Relaxed structures: Im-3m Na(110) on Pm-3m AuZn(110)

9 cells of Na(110) on 8 of AuZn(110), with [1-1-1] along [1-11]; the film is strained by +0.1% and +0.1% in the plane and +0.1% along its normal. The learned potential PET-MAD placed the film on the substrate, for up to three pairs of terminations. DFT then relaxed up to 6 Å on each side of the interface, with the rest of the substrate held and the rest of the film rigid, and the same atoms of each slab alone.

The interface (Au48Na36Zn48), relaxed in r2SCAN+rVV10:
132
Lattice="6.2797 8.8809 0 -6.2797 8.8809 0 0 0 35.84" pbc="T T F"
Zn -1.573 4.438 6.601
Zn 1.567 4.438 6.601
Zn -4.712 8.879 6.601
Zn -1.572 8.879 6.601
Zn 1.567 8.879 6.601
Zn 4.707 8.879 6.601
Zn -1.572 13.319 6.601
Zn 1.567 13.319 6.601
Au -0.004 2.216 6.69
Au -3.144 6.657 6.69
Au -0.004 6.657 6.69
Au 3.136 6.657 6.69
Au -3.144 11.097 6.69
Au -0.004 11.097 6.69
Au 3.136 11.097 6.69
Au -0.004 15.538 6.69
Zn 1.567 2.22 8.872
Au 0 4.438 8.907
Zn -1.573 6.661 8.872
Zn 1.567 6.661 8.872
Zn 4.707 6.661 8.872
Au -3.14 8.879 8.907
Au 0 8.879 8.907
Au 3.139 8.879 8.907
Zn -1.573 11.101 8.872
Zn 1.567 11.101 8.872
Zn 4.707 11.101 8.872
Au -3.14 13.319 8.907
Au 0 13.319 8.907
Au 3.139 13.319 8.907
Zn 1.567 15.542 8.872
Au 0 17.759 8.907
Au 0 2.22 11.091
Zn -1.57 4.44 11.091
Zn 1.57 4.44 11.091
Au -3.14 6.661 11.091
Au 0 6.661 11.091
Au 3.14 6.661 11.091
Zn -4.71 8.881 11.091
Zn -1.57 8.881 11.091
Zn 1.57 8.881 11.091
Zn 4.71 8.881 11.091
Au -3.14 11.101 11.091
Au 0 11.101 11.091
Au 3.14 11.101 11.091
Zn -1.57 13.321 11.091
Zn 1.57 13.321 11.091
Au 0 15.541 11.091
Zn 1.506 11.03 13.226
Zn -4.644 11.144 13.224
Zn -1.567 11.082 13.248
Zn -1.502 15.566 13.248
Au -0.029 4.441 13.276
Zn -1.639 6.614 13.257
Zn 1.57 6.646 13.257
Au -0.075 8.827 13.323
Au -6.213 8.9 13.323
Au 3.167 8.862 13.279
Zn 4.705 11.095 13.252
Au -3.053 13.343 13.295
Au 3.051 13.288 13.325
Zn 1.565 15.537 13.27
Au -3.156 8.868 13.372
Au 0.022 13.306 13.371
Au 0.093 2.233 15.335
Au 3.051 11.068 15.343
Zn 1.611 4.472 15.4
Au -0.056 6.634 15.384
Au 3.201 6.667 15.374
Zn 1.575 8.818 15.441
Au -3.103 11.089 15.438
Au -0.033 11.063 15.437
Zn -1.655 4.402 15.464
Au -3.176 6.639 15.472
Zn 4.771 8.907 15.495
Au 0.015 15.543 15.468
Zn -1.603 8.852 15.633
Zn -1.541 13.307 15.599
Zn -4.703 8.871 15.662
Zn 1.531 13.305 15.686
Zn -1.546 2.225 17.42
Au -0.006 4.402 17.551
Zn 1.581 6.641 17.579
Zn -4.723 11.02 17.64
Zn 1.581 11.163 17.623
Au 3.002 4.386 17.701
Zn 4.597 6.636 17.663
Zn -1.477 6.674 17.677
Au 0.168 8.898 17.714
Au 3.18 8.938 17.675
Zn -1.577 11.053 17.718
Zn 1.545 15.492 17.714
Au -3.054 4.417 17.861
Au -3.121 8.777 17.925
Au 6.202 8.861 17.88
Au -0.117 13.354 17.94
Na 4.541 10.748 20.211
Na 0.591 4.869 20.29
Na -2.957 6.232 20.295
Na 2.284 8.008 20.288
Na -1.098 9.166 20.312
Na -2.162 12.856 20.337
Na -0.274 15.799 20.293
Na -4.566 9.802 20.369
Na 1.318 12.23 20.353
Na -2.325 4.04 23.234
Na 1.135 3.018 23.326
Na 3.202 6.003 23.274
Na -0.261 7.014 23.257
Na 5.286 8.956 23.292
Na 1.808 9.999 23.293
Na -3.758 7.984 23.361
Na -1.67 10.958 23.37
Na 0.433 13.929 23.358
Na 0.41 5.022 26.276
Na -3.079 6.009 26.276
Na 2.503 7.982 26.276
Na -0.986 8.969 26.276
Na -4.475 9.956 26.276
Na 4.596 10.943 26.276
Na 1.107 11.93 26.276
Na -2.381 12.916 26.276
Na -0.288 15.877 26.276
Na 1.108 3.053 29.235
Na -2.381 4.04 29.235
Na 3.201 6.013 29.235
Na -0.288 7 29.235
Na -3.777 7.987 29.235
Na 5.294 8.973 29.235
Na 1.805 9.96 29.235
Na -1.683 10.947 29.235
Na 0.41 13.907 29.235

The strained slab of Im-3m Na(110) alone (Na36), relaxed in r2SCAN+rVV10:
36
Lattice="6.2797 8.8809 0 -6.2797 8.8809 0 0 0 22.4" pbc="T T F"
Na 0.475 5.021 6.808
Na -3.004 6.052 6.803
Na 2.525 7.98 6.793
Na -0.921 9.033 6.781
Na -4.45 9.911 6.822
Na 4.64 10.948 6.779
Na 1.167 11.983 6.815
Na -2.349 12.866 6.823
Na -0.283 15.852 6.806
Na 1.114 3.036 9.714
Na -2.359 4.045 9.7
Na 3.207 5.995 9.734
Na -0.28 7.021 9.694
Na -3.75 7.985 9.724
Na 5.303 8.963 9.706
Na 1.835 9.971 9.704
Na -1.668 10.939 9.726
Na 0.418 13.907 9.734
Na 0.401 5.019 12.662
Na -3.087 6.005 12.662
Na 2.494 7.979 12.662
Na -0.994 8.966 12.662
Na -4.483 9.953 12.662
Na 4.588 10.939 12.662
Na 1.099 11.926 12.662
Na -2.39 12.913 12.662
Na -0.296 15.873 12.662
Na 1.099 3.049 15.621
Na -2.389 4.036 15.621
Na 3.193 6.01 15.621
Na -0.296 6.996 15.621
Na -3.785 7.983 15.621
Na 5.286 8.97 15.621
Na 1.797 9.957 15.621
Na -1.692 10.943 15.621
Na 0.402 13.904 15.621
